Relaxed surfaces of InVO4 (Cmcm)

Miller indices refer to the conventional cell with roughly a = 5.8 Å, b = 8.5 Å, c = 6.6 Å. A slab's termination, or an adsorbate's site, needn't be the most stable one. Unless it was free, the lattice is the bulk crystal's, which may come from another functional.

A (011) slab with H2O added as an adsorbate (H2In6O25V6), relaxed in r2SCAN with the first 19 atoms held:
39
Lattice="5.7448 0 0 0 10.8081 0 0 0 22.1601" pbc="T T F"
O 2.872 3.143 5.986
O 2.872 8.258 6.002
O 1.484 5.677 6.144
O 4.261 5.677 6.144
V 2.872 4.815 6.606
In 2.872 1.553 7.177
In 0 6.606 7.246
V 2.872 8.682 7.521
O 2.872 10.417 7.578
O 2.872 4.749 8.288
O 1.366 8.004 8.26
O 4.379 8.004 8.26
O 1.458 2.2 8.62
O 4.287 2.2 8.62
O 0 5.143 8.784
O 0 10.626 8.809
V 0 1.422 9.237
In 2.872 3.362 9.83
In 0 8.766 9.83
V 0.01 5.303 10.425
O 5.739 1.595 10.876
O 5.736 6.907 10.86
O 1.473 4.54 11.05
O 4.306 4.511 11.053
O 2.859 1.92 11.329
O 1.355 9.546 11.388
O 4.364 9.545 11.375
O 2.855 7.145 11.616
V 2.861 8.79 12.012
In 5.721 0.132 12.399
In 2.912 5.236 12.469
V 2.849 1.877 13.015
O 1.478 0.989 13.512
O 4.232 1.007 13.517
O 2.83 3.532 13.592
O 2.877 8.827 13.635
H 3.126 7.355 14.206
O 3.326 6.369 14.303
H 2.986 6.032 15.137
